Relaxed point defects in FeCoN2 (I-42d)

Each is one defect in a periodic cell, named by the atoms that it adds and removes. Nearby atoms may have rearranged, and its site needn't be the most stable one. Unless it was free, the lattice is the bulk crystal's, which may come from another functional.

Cu in place of one Co atom (Co19CuFe20N40, net moment 2.9 μB), relaxed in r2SCAN:
80
Lattice="-8.5941 4.297 0 -4.297 -8.5941 0 4.297 0 8.8962" pbc="T T T"
Co -6.439 -6.441 0.001
Fe -8.598 -4.287 0.001
Fe -4.281 -4.293 0.007
Co -10.743 -2.149 0.014
Co -6.445 -2.146 0.003
Co -2.142 -2.14 0.002
Fe -8.599 0.003 0.001
Fe -8.587 4.295 0.013
N -3.223 -7.519 1.133
N -9.661 -5.375 1.099
N -5.367 -5.358 1.111
N -7.526 -3.214 1.114
N -3.214 -3.215 1.119
N -9.667 -1.07 1.12
N -5.361 -1.078 1.108
N -1.066 -1.074 1.129
N -7.514 1.067 1.104
N -3.229 1.072 1.096
Fe -4.301 -6.43 2.221
Co -10.726 -4.306 2.223
Co -6.446 -4.287 2.225
Co -2.146 -4.293 2.239
Fe -8.601 -2.148 2.232
Fe -4.286 -2.141 2.229
Co -6.44 -0.006 2.221
Co -2.156 0.01 2.218
Fe -8.582 2.135 2.219
Fe -4.294 2.147 2.21
N -7.517 -5.373 3.329
N -3.224 -5.373 3.345
N -9.669 -3.228 3.347
N -5.366 -3.214 3.336
N -1.066 -3.216 3.344
N -7.52 -1.076 3.337
N -3.215 -1.065 3.345
N -5.368 1.076 3.329
N -1.136 1.143 3.31
N -7.453 3.157 3.312
Fe -6.441 -6.446 4.436
Co -8.59 -4.301 4.448
Fe -6.444 -2.146 4.448
Co -4.294 0.007 4.448
Cu 0.002 0.002 4.45
Fe -6.444 2.15 4.436
Fe -2.146 -6.445 4.465
Co -4.291 -4.294 4.45
Co -0.001 -4.296 4.451
Fe -2.145 -2.145 4.461
N -3.152 -7.455 5.589
N -5.364 -5.372 5.553
N -1.071 -5.369 5.57
N -7.513 -3.223 5.56
N -3.219 -3.221 5.566
N 1.072 -3.218 5.553
N -5.374 -1.07 5.559
N -1.139 -1.137 5.586
N -3.216 1.071 5.556
N -5.371 3.228 5.556
Co -4.286 -6.432 6.677
Fe -6.443 -4.303 6.669
Fe -2.144 -4.292 6.686
Co -4.305 -2.151 6.673
Co -0.004 -2.158 6.676
Co -8.58 -2.143 6.677
Fe -6.445 0.009 6.669
Fe -2.162 -0.011 6.678
Fe 2.171 0.01 6.681
Co -4.294 2.149 6.664
N -1.057 -7.516 7.794
N -3.221 -5.358 7.797
N -5.382 -3.223 7.787
N -1.067 -3.227 7.799
N -7.506 -1.068 7.79
N -3.234 -1.076 7.79
N 1.084 -1.072 7.767
N -5.37 1.078 7.783
N -1.071 1.067 7.763
N -3.223 3.225 7.782
Fe 0.002 -0.007 8.879
Co -2.143 2.143 8.883

Cu in place of one Fe atom (Co20CuFe19N40, net moment 2.5 μB), relaxed in r2SCAN:
80
Lattice="-8.5941 4.297 0 -4.297 -8.5941 0 4.297 0 8.8962" pbc="T T T"
Fe -8.612 -4.297 0
Co -10.753 -2.152 0.017
Co -2.137 -2.144 0.02
Fe -4.28 0 0.003
Cu 0.001 -0.001 0.002
N -9.677 -5.369 1.114
N -5.361 -5.392 1.109
N -11.758 -3.163 1.149
N -7.517 -3.232 1.106
N -3.236 -3.229 1.107
N -9.655 -1.067 1.107
N -5.376 -1.065 1.108
N -7.53 1.096 1.109
N -3.214 1.072 1.116
N -1.128 -1.136 1.151
Fe -4.279 -6.441 2.228
Co -10.728 -4.281 2.237
Co -6.441 -4.31 2.218
Co -2.149 -4.297 2.219
Fe -4.313 -2.151 2.221
Fe -0.015 -2.155 2.231
Fe -8.58 -2.146 2.221
Co -6.452 0.013 2.219
Co -2.16 -0.017 2.237
Fe -4.299 2.148 2.221
N -7.524 -5.373 3.333
N -3.224 -5.372 3.339
N -9.655 -3.211 3.344
N -5.382 -3.223 3.336
N -1.075 -3.221 3.339
N -7.512 -1.073 3.338
N -3.235 -1.087 3.342
N -5.373 1.079 3.336
N -1.066 1.072 3.316
N -7.518 3.221 3.316
Fe -6.442 -6.449 4.429
Fe -2.15 -6.445 4.448
Co -4.309 -4.296 4.448
Co -8.584 0.004 4.449
Co -4.299 0.003 4.448
Co 0.005 -0.007 4.442
Fe -6.445 2.155 4.449
Co -8.595 -4.3 4.455
Fe -6.449 -2.152 4.461
Fe -2.148 -2.149 4.454
N -3.209 1.068 5.549
N -3.222 -7.52 5.557
N -5.376 -5.379 5.556
N -1.085 -5.359 5.552
N -7.522 -3.229 5.582
N -3.227 -3.222 5.559
N -5.374 -1.071 5.564
N -1.07 -1.075 5.56
N -7.514 1.079 5.563
N -5.372 3.224 5.579
Co -4.297 -6.447 6.678
Co -0.017 -6.433 6.66
Fe -6.44 -4.317 6.666
Fe -2.151 -4.285 6.676
Co -4.31 -2.156 6.677
Co 0.013 -2.14 6.678
Fe -6.446 0.002 6.676
Fe -2.148 -0.011 6.675
Fe 2.143 0.016 6.667
Co -4.281 2.135 6.658
N -1.133 -7.465 7.748
N -3.164 3.167 7.746
N -3.229 -5.36 7.79
N -5.393 -3.234 7.786
N -1.065 -3.218 7.788
N -7.522 -1.081 7.781
N -3.233 -1.077 7.787
N 1.095 -1.063 7.789
N -5.368 1.084 7.781
N -1.067 1.062 7.789
Co -2.143 -6.458 8.878
Fe -0.002 -4.314 8.895
Co -2.149 -2.148 8.895
Fe -4.296 0.018 8.894
Co -2.153 2.16 8.876

Cu in place of one N atom (Co20CuFe20N39, net moment 0.9 μB), relaxed in r2SCAN:
80
Lattice="-8.5941 4.297 0 -4.297 -8.5941 0 4.297 0 8.8962" pbc="T T T"
Co -2.127 -2.108 0.015
Co -6.466 2.127 0.016
Fe -12.772 -4.187 0.094
N -5.468 -5.276 1.046
N -9.579 -5.459 1.051
N -7.515 -3.238 1.084
N -3.24 -3.201 1.084
N -9.725 -1.147 1.059
N -5.368 -1.077 1.095
N -1.015 -1.025 1.102
N -7.547 1.032 1.104
N -3.227 1.066 1.105
Cu -2.559 -6.863 1.816
Co -2.17 -4.284 2.19
Fe -8.579 -2.192 2.197
Fe -4.287 -2.131 2.206
Co -6.455 -0.035 2.217
Co -2.133 0.01 2.199
Fe -8.586 2.142 2.185
Co -6.471 -4.26 2.282
Fe -4.29 2.105 2.262
Fe -4.721 -6.226 2.413
Co -10.576 -4.743 2.387
N -7.527 -5.386 3.349
N -3.262 -5.439 3.278
N -9.72 -3.3 3.261
N -5.381 -3.18 3.332
N -1.089 -3.216 3.297
N -7.554 -1.078 3.323
N -3.204 -1.069 3.315
N -5.373 1.02 3.344
N 1.033 -1.154 3.423
N -1.134 1.029 3.423
Co -8.619 -4.323 4.447
Co -4.341 -4.323 4.416
Co -0.02 -4.288 4.426
Fe -2.162 -2.165 4.42
Fe -6.477 -2.142 4.43
Fe -2.153 -6.484 4.455
Co -4.276 -0.012 4.451
Co -0.023 -0.036 4.498
Fe -6.4 2.122 4.479
Fe -2.186 2.164 4.501
N -1.077 -5.385 5.538
N -3.235 -3.25 5.509
N -7.544 -3.226 5.533
N -5.373 -1.079 5.521
N -7.511 1.075 5.543
N -3.222 -7.546 5.575
N -5.391 -5.373 5.589
N -1.112 -1.109 5.566
N -3.237 1.079 5.585
N -5.369 3.223 5.601
Fe -2.147 -4.301 6.631
Co -4.266 -2.13 6.616
Fe -6.401 0.031 6.632
Co -4.306 -6.465 6.672
Fe -6.478 -4.288 6.672
Co -8.597 -2.153 6.661
Co 0.002 -2.146 6.66
Fe -2.155 -0.006 6.67
Fe 2.165 0.013 6.708
Co -4.281 2.172 6.713
N 1.039 -5.277 7.69
N -5.288 -3.267 7.69
N -1.012 -7.528 7.829
N -3.195 -5.398 7.751
N -1.094 -3.21 7.752
N -3.221 -1.069 7.769
N 1.071 -1.072 7.786
N -5.372 1.103 7.792
N -1.094 1.064 7.787
N -3.224 3.266 7.842
Co -6.332 -2.035 8.51
Co -2.144 -6.466 8.889
Fe -4.256 -4.329 8.859
Fe -0.023 -4.256 8.868
Co -2.152 -2.14 8.881
Fe -4.339 -0.033 8.878
Fe -0.006 0 8.887
